Relaxed structures from a DFT study of these cases:
- (1,3-cyclohexadiene)(p-cymene)ruthenium adsorbed on a full inhibitor layer of acetic acid (bound by AcOH + OH* → C2H3O2* + H2O; 3.4 per nm²) on amorphous SiO2 with 4.1 OH per nm²
- the reaction O-H* + Ru(cymene)(chd) → O-Ru(chd)(cymene·H)* (Ru(cymene)(chd) = (1,3-cyclohexadiene)(p-cymene)ruthenium) at a full inhibitor layer of acetic acid (bound by AcOH + OH* → C2H3O2* + H2O; 3.4 per nm²) on amorphous SiO2 with 4.1 OH per nm²
- the reaction [C2H3O2]* + Ru(cymene)(chd) → [C2H3O2]Ru(cymene)* + chd (Ru(cymene)(chd) = (1,3-cyclohexadiene)(p-cymene)ruthenium) at a full inhibitor layer of acetic acid (bound by AcOH + OH* → C2H3O2* + H2O; 3.4 per nm²) on amorphous SiO2 with 4.1 OH per nm²
- the reaction O-H* + Ru(cymene)(chd) → O-Ru(cymene)(chd·H)* (Ru(cymene)(chd) = (1,3-cyclohexadiene)(p-cymene)ruthenium) at a full inhibitor layer of acetic acid (bound by AcOH + OH* → C2H3O2* + H2O; 3.4 per nm²) on amorphous SiO2 with 4.1 OH per nm²
- (1,3-cyclohexadiene)(p-cymene)ruthenium adsorbed on a full inhibitor layer of acetic acid (bound by AcOH + OH* → C2H3O2* + H2O; 3.4 per nm²), less one molecule per cell, on amorphous SiO2 with 4.1 OH per nm²
- the reaction O-H* + Ru(cymene)(chd) → O-Ru(cymene)(chd·H)* (Ru(cymene)(chd) = (1,3-cyclohexadiene)(p-cymene)ruthenium) at a full inhibitor layer of acetic acid (bound by AcOH + OH* → C2H3O2* + H2O; 3.4 per nm²), less one molecule per cell, on amorphous SiO2 with 4.1 OH per nm²
- the reaction O-H* + Ru(cymene)(chd) → O-Ru(chd)(cymene·H)* (Ru(cymene)(chd) = (1,3-cyclohexadiene)(p-cymene)ruthenium) at a full inhibitor layer of acetic acid (bound by AcOH + OH* → C2H3O2* + H2O; 3.4 per nm²), less one molecule per cell, on amorphous SiO2 with 4.1 OH per nm²
- the reaction [C2H3O2]* + Ru(cymene)(chd) → [C2H3O2]Ru(cymene)* + chd (Ru(cymene)(chd) = (1,3-cyclohexadiene)(p-cymene)ruthenium) at a full inhibitor layer of acetic acid (bound by AcOH + OH* → C2H3O2* + H2O; 3.4 per nm²), less one molecule per cell, on amorphous SiO2 with 4.1 OH per nm²

They can include metastable forms and reference structures, such as a clean host or a free molecule. Learned potentials proposed many of the starting structures, and made any amorphous part.

A slab (C26H44O65RuSi29), relaxed in r2SCAN+rVV10 with the first 34 atoms held:
165
Lattice="12.0481 0 0 -0.1842 12.0409 0 0 0 30" pbc="T T F"
H 6.495 8.504 6
H 1.397 2.37 6.221
H 5.891 4.253 6.189
H 11.44 11.547 6.236
O 0.269 11.591 6.618
O 0.771 2.226 6.933
O 8.161 3.645 7.092
H 10.633 4.226 7.212
Si 6.606 3.958 7.436
Si 6.571 8.685 7.449
Si 0.771 0.764 7.654
O 7.192 10.182 7.744
H 2.94 4.14 7.884
Si 9.444 3.98 8.027
O 5.941 2.668 8.148
O 7.549 7.546 8.092
O 5.076 8.57 8.086
O 2.237 0.405 8.21
O 6.488 5.182 8.481
O 9.145 0.083 8.704
O 11.695 0.874 8.784
O 9.067 5.368 8.81
O 3.884 10.753 8.875
O 9.703 2.679 8.951
Si 7.654 6.183 8.968
Si 7.948 10.878 9.001
Si 3.326 0.06 9.346
Si 10.2 1.178 9.301
Si 4.285 9.267 9.312
O 8.806 9.659 9.647
O 2.968 8.441 9.835
O 6.863 11.426 10.101
O 5.329 9.28 10.562
O 2.308 11.819 10.685
Si 2.999 4.298 9.328
O 2.976 5.89 9.49
O 4.469 1.167 9.663
Si 5.351 2.524 9.657
O 4.373 3.755 9.985
O 1.794 3.555 10.118
O 7.306 6.464 10.517
Si 2.833 7.03 10.596
O 6.535 2.654 10.767
O 10.339 1.109 10.906
Si 9.206 9.475 11.214
O 1.407 6.813 11.334
O 11.739 3.298 11.548
O 10.694 9.998 11.475
O 4.132 7.04 11.589
Si 1.312 3.318 11.65
O 9.007 7.966 11.742
Si 7.115 11.486 11.709
O 9.043 3.182 11.767
Si 10.465 2.385 11.912
Si 4.973 8.404 11.92
Si 7.597 2.468 11.969
Si 7.666 7.079 11.959
Si 2 0.295 12.131
O 7.907 0.887 12.056
O 8.199 10.376 12.09
O 1.961 1.925 12.208
O 0.313 11.825 12.345
O 6.409 7.959 12.525
O 1.762 4.58 12.584
Si 1.213 6.104 12.799
Si 11.424 10.603 12.785
O 5.893 11.263 12.754
O 4.004 9.261 12.886
O 7.963 5.913 13.026
O 0.253 9.368 13.332
O 2.745 11.619 13.253
O 10.77 1.839 13.398
O 11.741 6.056 13.392
O 7.043 2.851 13.453
O 1.944 7.215 13.75
O 10.327 11.25 13.819
H 5.556 4.892 13.994
Si 3.35 10.286 13.959
Si 10.262 0.706 14.41
H 5.033 6.511 14.424
Si 1.135 8.497 14.377
Si 5.905 11.372 14.389
Si 8.537 5.688 14.518
O 9.184 4.215 14.592
O 8.719 1.064 14.731
O 6.148 0.864 14.834
Si 7.356 1.927 14.763
C 5.16 5.497 14.812
Si 11.273 6.509 14.894
O 9.686 6.791 14.86
O 2.286 9.503 14.895
O 4.532 10.76 14.948
O 7.142 10.448 14.967
H 4.198 5.11 15.142
O 1.527 4.799 15.398
O 0.034 7.834 15.373
H 9.425 3.884 15.487
O 7.389 5.95 15.654
H 9.497 9.456 15.666
O 11.055 0.843 15.833
O 11.496 5.334 16.039
C 6.118 5.534 15.956
O 7.212 2.786 16.149
C 0.611 4.645 16.169
C 7.755 10.55 16.18
O 0.016 11.013 16.206
H 8.188 8.471 16.273
C 8.7 9.423 16.413
H 2.887 7.036 16.481
C 11.351 11.879 16.632
O 7.547 11.466 16.937
O 9.234 3.175 17.034
H 5.131 9.688 17.038
O 5.849 5.289 17.099
C 8.057 2.934 17.195
H 1.413 3.012 17.254
C 0.599 3.728 17.341
H 3.18 11.048 17.328
H 11.679 3.235 17.424
H 1.578 9.036 17.352
H 9.121 9.483 17.413
C 2.497 7.093 17.493
H 5.48 0.274 17.666
H 4.08 1.351 17.751
H 6.357 7.674 17.893
C 1.715 8.18 18.007
H 9.774 11.963 18.031
C 10.866 12.025 18.035
C 5.083 9.427 18.088
C 4.583 0.513 18.24
H 0.752 4.333 18.239
H 3.547 5.322 18.25
H 11.747 7.494 18.31
C 3.468 11.343 18.344
H 11.307 0.975 18.414
C 7.388 2.773 18.509
H 6.451 3.329 18.509
C 2.858 6.127 18.479
H 1.827 0.42 18.552
H 7.146 1.714 18.632
C 5.76 8.278 18.566
H 11.293 11.252 18.666
C 0.536 7.881 18.911
C 4.219 10.168 18.932
Ru 3.613 8.041 19.021
C 2.199 11.7 19.104
H 4.891 0.837 19.239
H 1.561 10.825 19.232
H 8.045 3.103 19.308
H 0.178 8.813 19.361
H 6.555 5.97 19.632
C 2.375 6.433 19.795
C 5.665 7.891 19.931
H 0.263 6.012 20.005
C 0.941 6.88 20.001
H 2.609 0.074 20.09
C 4.103 9.782 20.299
C 6.4 6.689 20.438
H 2.784 5.829 20.604
H 7.381 6.97 20.835
C 4.82 8.654 20.774
H 0.85 7.334 20.992
H 3.448 10.318 20.97
H 5.846 6.2 21.24
H 4.675 8.332 21.799

A slab (C26H44O65RuSi29), relaxed in r2SCAN+rVV10 with the first 34 atoms held:
165
Lattice="12.0481 0 0 -0.1842 12.0409 0 0 0 30" pbc="T T F"
H 6.495 8.504 6
H 1.397 2.37 6.221
H 5.891 4.253 6.189
H 11.44 11.547 6.236
O 0.269 11.591 6.618
O 0.771 2.226 6.933
O 8.161 3.645 7.092
H 10.633 4.226 7.212
Si 6.606 3.958 7.436
Si 6.571 8.685 7.449
Si 0.771 0.764 7.654
O 7.192 10.182 7.744
H 2.94 4.14 7.884
Si 9.444 3.98 8.027
O 5.941 2.668 8.148
O 7.549 7.546 8.092
O 5.076 8.57 8.086
O 2.237 0.405 8.21
O 6.488 5.182 8.481
O 9.145 0.083 8.704
O 11.695 0.874 8.784
O 9.067 5.368 8.81
O 3.884 10.753 8.875
O 9.703 2.679 8.951
Si 7.654 6.183 8.968
Si 7.948 10.878 9.001
Si 3.326 0.06 9.346
Si 10.2 1.178 9.301
Si 4.285 9.267 9.312
O 8.806 9.659 9.647
O 2.968 8.441 9.835
O 6.863 11.426 10.101
O 5.329 9.28 10.562
O 2.308 11.819 10.685
Si 2.996 4.295 9.329
O 2.979 5.888 9.488
O 4.472 1.165 9.661
Si 5.351 2.523 9.656
O 4.371 3.752 9.986
O 1.791 3.557 10.124
O 7.303 6.465 10.516
Si 2.835 7.029 10.593
O 6.537 2.656 10.767
O 10.334 1.103 10.908
Si 9.207 9.476 11.213
O 1.407 6.806 11.328
O 10.698 9.989 11.475
O 11.742 3.28 11.565
O 4.133 7.041 11.587
Si 1.315 3.307 11.657
O 9.008 7.966 11.738
Si 7.111 11.482 11.711
O 9.045 3.175 11.771
Si 10.463 2.371 11.923
Si 4.973 8.405 11.922
Si 7.596 2.467 11.97
Si 7.667 7.083 11.955
Si 2.003 0.29 12.135
O 7.897 0.885 12.063
O 8.204 10.38 12.091
O 1.973 1.921 12.214
O 0.31 11.823 12.3
O 6.411 7.961 12.523
O 1.756 4.574 12.591
Si 1.211 6.098 12.792
Si 11.436 10.608 12.773
O 5.89 11.251 12.757
O 4.009 9.247 12.904
O 7.97 5.915 13.017
O 2.76 11.599 13.231
O 0.265 9.376 13.332
O 10.753 1.822 13.414
O 11.739 6.068 13.389
O 7.045 2.857 13.454
O 1.951 7.205 13.74
O 10.348 11.237 13.83
H 5.584 4.964 13.87
Si 3.349 10.284 13.969
Si 10.235 0.686 14.419
H 5.047 6.564 14.352
Si 1.146 8.486 14.361
Si 5.894 11.37 14.393
Si 8.538 5.687 14.509
O 9.201 4.223 14.575
O 8.697 1.048 14.743
C 5.165 5.535 14.7
O 6.126 0.87 14.821
Si 7.34 1.925 14.761
Si 11.268 6.516 14.892
O 9.68 6.798 14.868
O 2.284 9.492 14.903
H 4.194 5.138 14.988
O 7.152 10.467 14.965
O 4.53 10.752 14.963
O 0.941 0.103 15.327
O 1.54 4.835 15.407
O 0.04 7.841 15.37
H 9.428 3.883 15.472
O 7.375 5.924 15.637
H 9.533 9.642 15.721
O 10.924 0.746 15.919
C 6.083 5.53 15.877
O 11.495 5.335 16.031
O 7.208 2.786 16.147
C 0.108 0.249 16.187
C 0.616 4.658 16.162
C 7.694 10.581 16.212
H 8.306 8.547 16.306
H 2.996 7.098 16.526
C 8.732 9.54 16.457
O 9.236 3.205 17.008
O 5.761 5.269 17.002
O 7.355 11.439 16.987
C 8.06 2.965 17.18
H 1.454 3.049 17.257
H 11.702 3.17 17.338
C 0.597 3.715 17.316
H 1.803 9.153 17.398
H 5.065 9.943 17.399
C 2.565 7.15 17.521
H 9.121 9.633 17.467
C 0.082 11.945 17.628
H 6.313 7.796 17.751
H 1.091 11.598 17.823
H 11.413 11.16 17.883
C 1.842 8.276 18.042
H 0.023 0.767 18.25
H 0.662 4.305 18.234
H 11.812 7.748 18.233
H 3.147 11.247 18.163
H 5.543 0.269 18.278
H 3.454 5.288 18.26
C 5.089 9.483 18.379
C 7.402 2.838 18.504
H 6.441 3.349 18.487
C 2.809 6.13 18.489
C 5.782 8.261 18.575
H 7.214 1.776 18.677
H 4.288 1.408 18.789
C 0.602 8.042 18.882
C 4.797 0.475 19.046
H 6.694 5.818 19.141
Ru 3.671 7.964 19.13
C 3.607 11.366 19.151
H 8.049 3.231 19.283
H 0.305 8.981 19.358
C 4.34 10.073 19.43
C 2.286 6.427 19.791
C 5.798 7.627 19.846
H 2.164 0.546 19.873
H 0.141 6.152 19.867
C 0.877 6.967 19.943
H 5.314 0.619 19.999
C 6.577 6.368 20.074
C 2.52 11.685 20.168
H 1.806 10.864 20.261
H 7.573 6.6 20.464
H 2.61 5.769 20.596
C 4.3 9.419 20.687
H 6.078 5.727 20.802
H 0.763 7.382 20.947
C 5.013 8.2 20.872
H 2.95 11.879 21.154
H 3.713 9.82 21.5
H 4.935 7.684 21.822

A slab (C26H44O65RuSi29), relaxed in r2SCAN+rVV10 with the first 34 atoms held:
165
Lattice="12.0481 0 0 -0.1842 12.0409 0 0 0 30" pbc="T T F"
H 6.495 8.504 6
H 1.397 2.37 6.221
H 5.891 4.253 6.189
H 11.44 11.547 6.236
O 0.269 11.591 6.618
O 0.771 2.226 6.933
O 8.161 3.645 7.092
H 10.633 4.226 7.212
Si 6.606 3.958 7.436
Si 6.571 8.685 7.449
Si 0.771 0.764 7.654
O 7.192 10.182 7.744
H 2.94 4.14 7.884
Si 9.444 3.98 8.027
O 5.941 2.668 8.148
O 7.549 7.546 8.092
O 5.076 8.57 8.086
O 2.237 0.405 8.21
O 6.488 5.182 8.481
O 9.145 0.083 8.704
O 11.695 0.874 8.784
O 9.067 5.368 8.81
O 3.884 10.753 8.875
O 9.703 2.679 8.951
Si 7.654 6.183 8.968
Si 7.948 10.878 9.001
Si 3.326 0.06 9.346
Si 10.2 1.178 9.301
Si 4.285 9.267 9.312
O 8.806 9.659 9.647
O 2.968 8.441 9.835
O 6.863 11.426 10.101
O 5.329 9.28 10.562
O 2.308 11.819 10.685
Si 2.997 4.296 9.329
O 2.981 5.889 9.483
O 4.472 1.165 9.661
Si 5.35 2.522 9.655
O 4.37 3.751 9.987
O 1.79 3.562 10.125
O 7.309 6.46 10.52
Si 2.836 7.027 10.59
O 6.542 2.652 10.759
O 10.334 1.104 10.909
Si 9.205 9.476 11.215
O 1.407 6.803 11.322
O 10.691 10.001 11.48
O 11.743 3.279 11.571
O 4.134 7.036 11.583
Si 1.317 3.31 11.659
O 9.006 7.966 11.742
Si 7.11 11.483 11.709
O 9.047 3.176 11.774
Si 10.464 2.371 11.926
Si 4.971 8.403 11.919
Si 7.596 2.467 11.965
Si 7.665 7.08 11.961
Si 2.005 0.293 12.135
O 7.898 0.884 12.069
O 8.199 10.378 12.091
O 1.976 1.924 12.212
O 0.312 11.827 12.311
O 6.407 7.959 12.524
O 1.758 4.577 12.593
O 5.884 11.249 12.745
Si 1.213 6.102 12.79
Si 11.429 10.617 12.78
O 3.998 9.246 12.891
O 7.962 5.921 13.037
O 2.769 11.609 13.231
O 0.251 9.379 13.336
O 10.745 1.827 13.421
O 7.036 2.862 13.443
O 11.742 6.068 13.389
O 1.95 7.215 13.733
O 10.342 11.249 13.839
H 5.544 4.891 14.042
Si 3.351 10.286 13.959
Si 10.227 0.696 14.433
H 5.073 6.542 14.396
Si 1.144 8.493 14.359
Si 5.895 11.365 14.38
Si 8.529 5.713 14.533
O 9.164 4.236 14.633
O 6.121 0.865 14.803
O 8.691 1.069 14.767
Si 7.323 1.934 14.752
C 5.162 5.544 14.831
Si 11.273 6.52 14.89
O 9.688 6.813 14.863
O 2.277 9.507 14.892
O 7.168 10.473 14.941
O 4.54 10.731 14.953
H 4.186 5.202 15.167
O 0.94 0.116 15.359
O 1.542 4.847 15.414
O 0.045 7.842 15.37
H 9.37 3.912 15.539
O 7.389 5.998 15.671
H 9.477 9.577 15.709
O 10.918 0.763 15.933
O 11.49 5.334 16.026
C 6.116 5.597 15.977
O 7.153 2.811 16.121
C 0.112 0.297 16.216
C 0.607 4.65 16.151
C 7.658 10.564 16.208
H 8.256 8.54 16.405
H 3.052 7.511 16.487
C 8.702 9.535 16.477
O 7.261 11.389 16.994
O 9.127 3.217 17.1
O 5.841 5.372 17.124
C 7.954 2.932 17.205
H 1.411 2.986 17.186
H 11.664 3.151 17.293
C 0.573 3.673 17.275
C 2.522 7.446 17.432
H 3.379 11.155 17.39
H 1.827 9.474 17.482
H 9.123 9.681 17.468
C 0.286 0.012 17.671
H 4.908 11.956 17.738
H 3.587 0.796 17.944
H 5.477 9.861 17.949
H 11.675 11.09 17.882
H 1.158 11.977 17.915
H 3.291 5.474 18.001
H 11.703 8.175 18.007
C 1.784 8.529 18.019
C 3.871 11.857 18.065
H 0.665 4.231 18.211
H 11.833 0.763 18.279
C 2.649 6.305 18.275
H 6.309 7.554 18.417
H 6.955 1.628 18.503
C 7.231 2.686 18.477
H 6.31 3.268 18.481
C 0.475 8.268 18.736
C 5.207 9.373 18.875
C 5.675 8.059 19.136
Ru 3.476 7.997 19.246
H 7.859 2.934 19.327
H 11.907 6.248 19.265
H 0.238 9.134 19.362
C 1.994 6.452 19.543
C 3.785 11.407 19.519
C 0.582 7.006 19.602
H 6.09 5.493 19.704
C 4.308 10.008 19.762
H 2.731 11.405 19.825
H 5.795 0.317 20.195
H 4.37 1.366 20.274
H 2.216 5.688 20.288
C 5.336 7.388 20.343
C 4.727 0.345 20.426
C 5.866 6.017 20.633
H 0.325 7.228 20.64
C 3.92 9.326 20.952
H 5.142 5.43 21.202
H 6.786 6.072 21.223
C 4.438 8.034 21.226
H 4.607 0.091 21.48
H 3.224 9.792 21.639
H 4.098 7.503 22.108

A slab (C10H22O65Si29), relaxed in r2SCAN+rVV10 with the first 34 atoms held:
126
Lattice="12.0481 0 0 -0.1842 12.0409 0 0 0 27.5" pbc="T T F"
H 6.495 8.504 6
H 1.397 2.37 6.221
H 5.891 4.253 6.189
H 11.44 11.547 6.235
O 0.269 11.591 6.618
O 0.771 2.226 6.933
O 8.161 3.645 7.092
H 10.633 4.226 7.212
Si 6.606 3.958 7.436
Si 6.571 8.685 7.449
Si 0.771 0.764 7.654
O 7.192 10.182 7.743
H 2.94 4.14 7.884
Si 9.444 3.98 8.027
O 5.941 2.668 8.148
O 7.549 7.546 8.092
O 5.076 8.57 8.086
O 2.237 0.405 8.21
O 6.488 5.182 8.481
O 9.145 0.083 8.704
O 11.695 0.874 8.784
O 9.067 5.368 8.81
O 3.884 10.753 8.875
O 9.703 2.679 8.951
Si 7.654 6.183 8.968
Si 7.948 10.878 9
Si 3.326 0.06 9.347
Si 10.2 1.178 9.301
Si 4.285 9.267 9.312
O 8.806 9.659 9.647
O 2.968 8.441 9.835
O 6.863 11.426 10.101
O 5.329 9.28 10.562
O 2.308 11.819 10.685
Si 3.008 4.295 9.327
O 3.012 5.89 9.462
O 4.473 1.163 9.659
Si 5.356 2.518 9.659
O 4.376 3.747 9.99
O 1.797 3.579 10.133
O 7.307 6.458 10.516
Si 2.846 7.021 10.572
O 6.538 2.644 10.774
O 10.335 1.104 10.909
Si 9.197 9.482 11.215
O 1.4 6.776 11.272
O 10.683 10.006 11.488
O 11.738 3.282 11.559
O 4.13 7.035 11.581
Si 1.312 3.307 11.658
O 9.014 7.968 11.734
Si 7.099 11.487 11.716
O 9.04 3.179 11.77
Si 10.456 2.376 11.918
Si 7.678 7.08 11.949
Si 4.975 8.399 11.924
Si 7.592 2.464 11.986
Si 2.001 0.283 12.136
O 7.904 0.883 12.076
O 8.183 10.373 12.089
O 1.963 1.918 12.211
O 0.307 11.814 12.302
O 6.414 7.941 12.518
O 1.733 4.575 12.608
Si 1.196 6.109 12.747
Si 11.406 10.629 12.789
O 5.871 11.271 12.75
O 4.006 9.235 12.904
O 8.01 5.913 13.007
O 2.754 11.582 13.225
O 10.739 1.851 13.421
O 11.726 6.077 13.359
O 0.185 9.382 13.396
O 7.057 2.873 13.467
O 1.923 7.241 13.67
H 5.318 5.512 13.788
O 10.323 11.277 13.837
Si 3.357 10.276 13.971
Si 10.212 0.72 14.433
Si 1.131 8.491 14.357
Si 5.893 11.371 14.396
Si 8.516 5.669 14.515
H 4.197 6.707 14.52
O 9.172 4.192 14.647
C 4.984 5.984 14.714
O 6.132 0.868 14.832
O 8.694 1.096 14.795
Si 7.313 1.954 14.796
Si 11.28 6.495 14.872
O 9.689 6.744 14.913
O 2.27 9.489 14.898
O 7.19 10.488 14.901
O 4.527 10.752 14.96
O 0.955 0.215 15.222
H 9.847 4.103 15.329
H 4.589 5.183 15.343
C 6.12 6.637 15.418
O 0.081 7.779 15.399
O 1.643 5.044 15.475
O 7.247 5.824 15.519
H 9.492 9.712 15.667
O 10.952 0.795 15.921
O 11.504 5.217 15.935
O 6.118 7.718 15.93
C 0.168 0.346 16.125
C 0.694 4.667 16.109
O 7.328 2.796 16.206
C 7.58 10.5 16.21
O 5.134 3.249 16.393
H 8.383 8.576 16.421
C 8.747 9.605 16.455
C 6.237 3.258 16.87
H 1.606 2.992 17.025
O 7.016 11.17 17.035
H 11.854 3.003 17.118
C 0.714 3.602 17.153
H 9.167 9.813 17.435
C 0.434 0.012 17.555
H 1.316 11.926 17.717
H 11.785 11.114 17.781
H 0.753 4.086 18.132
H 7.364 4.539 18.13
H 0.017 0.768 18.219
C 6.604 3.762 18.227
H 5.727 4.157 18.729
H 7.04 2.948 18.809

A slab (C26H44O65RuSi29), relaxed in r2SCAN+rVV10 with the first 34 atoms held:
165
Lattice="12.0481 0 0 -0.1842 12.0409 0 0 0 30" pbc="T T F"
H 6.495 8.504 6
H 1.397 2.37 6.221
H 5.891 4.253 6.189
H 11.44 11.547 6.235
O 0.269 11.591 6.618
O 0.771 2.226 6.933
O 8.161 3.645 7.092
H 10.633 4.226 7.212
Si 6.606 3.958 7.436
Si 6.571 8.685 7.449
Si 0.771 0.764 7.654
O 7.192 10.182 7.744
H 2.94 4.14 7.884
Si 9.444 3.98 8.027
O 5.941 2.668 8.148
O 7.549 7.546 8.092
O 5.076 8.57 8.086
O 2.237 0.405 8.21
O 6.488 5.182 8.481
O 9.145 0.083 8.704
O 11.695 0.874 8.784
O 9.067 5.368 8.81
O 3.884 10.753 8.875
O 9.703 2.679 8.951
Si 7.654 6.183 8.968
Si 7.948 10.878 9.001
Si 3.326 0.06 9.346
Si 10.2 1.178 9.301
Si 4.285 9.267 9.312
O 8.806 9.659 9.647
O 2.968 8.441 9.835
O 6.863 11.426 10.101
O 5.329 9.28 10.562
O 2.308 11.819 10.685
Si 3.034 4.307 9.323
O 3.124 5.902 9.405
O 4.478 1.154 9.658
Si 5.359 2.505 9.653
O 4.377 3.724 10.004
O 1.805 3.656 10.161
Si 2.882 7.005 10.529
O 7.358 6.394 10.558
O 6.553 2.625 10.749
O 10.316 1.079 10.912
O 1.407 6.715 11.132
Si 9.194 9.449 11.218
O 10.678 9.99 11.488
O 11.74 3.238 11.552
O 4.125 7.034 11.58
O 9.059 3.174 11.723
Si 1.305 3.335 11.669
Si 7.106 11.465 11.708
O 8.996 7.944 11.753
Si 10.454 2.35 11.918
Si 7.615 2.467 11.948
Si 4.962 8.408 11.915
Si 7.665 7.039 12.021
Si 1.965 0.298 12.121
O 7.869 0.876 12.121
O 8.202 10.371 12.085
O 1.976 1.944 12.214
O 0.251 11.881 12.275
O 6.4 7.969 12.484
Si 1.127 6.174 12.632
O 1.636 4.609 12.652
O 5.86 11.169 12.691
Si 11.365 10.676 12.781
O 3.974 9.253 12.876
O 11.633 6.266 13.139
O 7.899 6.004 13.249
O 2.683 11.586 13.229
O 7.13 2.952 13.42
O 0.189 9.481 13.412
O 10.663 1.877 13.454
O 1.88 7.295 13.54
O 10.234 11.322 13.788
Si 3.316 10.277 13.954
H 4.736 3.216 14.173
H 5.474 5.925 14.295
H 4.223 7.188 14.297
Si 1.11 8.509 14.321
Si 5.862 11.347 14.321
Si 10.135 0.732 14.461
O 6.071 0.882 14.574
Si 7.234 1.963 14.708
Si 11.207 6.563 14.697
O 9.684 6.977 14.826
O 8.646 1.206 14.903
H 0.808 2.676 14.945
Si 8.175 6.33 14.868
C 4.974 6.679 14.901
O 2.276 9.459 14.894
O 7.19 10.59 14.926
O 4.483 10.81 14.915
C 4.494 3.21 15.238
O 7.211 7.637 15.219
O 0.832 0.001 15.259
O 0.071 7.766 15.324
H 3.699 3.925 15.437
H 4.177 2.193 15.48
O 11.498 5.114 15.453
C 5.896 7.705 15.493
O 1.682 5.337 15.649
C 0.698 4.638 15.679
H 4.426 6.208 15.716
C 0.716 3.171 15.917
H 9.363 9.776 15.871
O 10.863 0.692 15.951
O 6.801 2.849 16.019
O 8.039 5.252 15.995
C 5.688 3.575 16.059
C 0.062 0.211 16.164
O 5.484 8.601 16.186
C 7.471 10.718 16.26
H 11.837 2.841 16.376
H 1.583 2.9 16.517
C 8.655 9.918 16.686
O 5.626 4.529 16.817
H 9.562 3.708 16.902
H 8.296 8.927 16.974
O 6.817 11.434 16.973
H 10.053 6.341 17.188
H 9.115 10.396 17.548
C 0.354 0.002 17.613
H 1.196 11.711 17.74
H 11.712 4.605 17.85
H 3.382 7.574 17.935
C 9.756 3.643 17.976
H 2.62 5.233 18.036
Ru 7.161 5.297 18.032
H 11.53 11.298 18.018
H 0.177 0.929 18.161
H 10.132 2.633 18.177
H 3.285 2.928 18.182
C 10.192 6.102 18.243
C 10.776 4.7 18.398
C 4.007 6.836 18.427
H 5.697 2.177 18.47
C 3.57 5.493 18.492
H 4.941 9.323 18.534
H 10.887 6.846 18.648
C 8.481 3.846 18.78
H 6.607 8.841 18.815
C 8.883 6.186 19.003
C 5.185 7.238 19.009
H 4.501 1.037 19.086
H 7.975 2.943 19.118
C 3.821 3.091 19.128
C 4.329 4.515 19.081
C 5.576 8.677 19.135
C 4.92 2.035 19.223
H 11.019 4.546 19.456
H 8.686 7.13 19.508
C 5.615 4.869 19.607
C 8.418 5 19.632
C 6.018 6.245 19.618
H 5.401 2.051 20.204
H 1.975 3.619 20.16
H 5.51 8.989 20.183
H 2.404 1.899 20.271
C 2.804 2.917 20.263
H 6.077 4.171 20.295
H 6.715 6.604 20.369
H 7.938 4.981 20.603
H 3.279 3.099 21.23
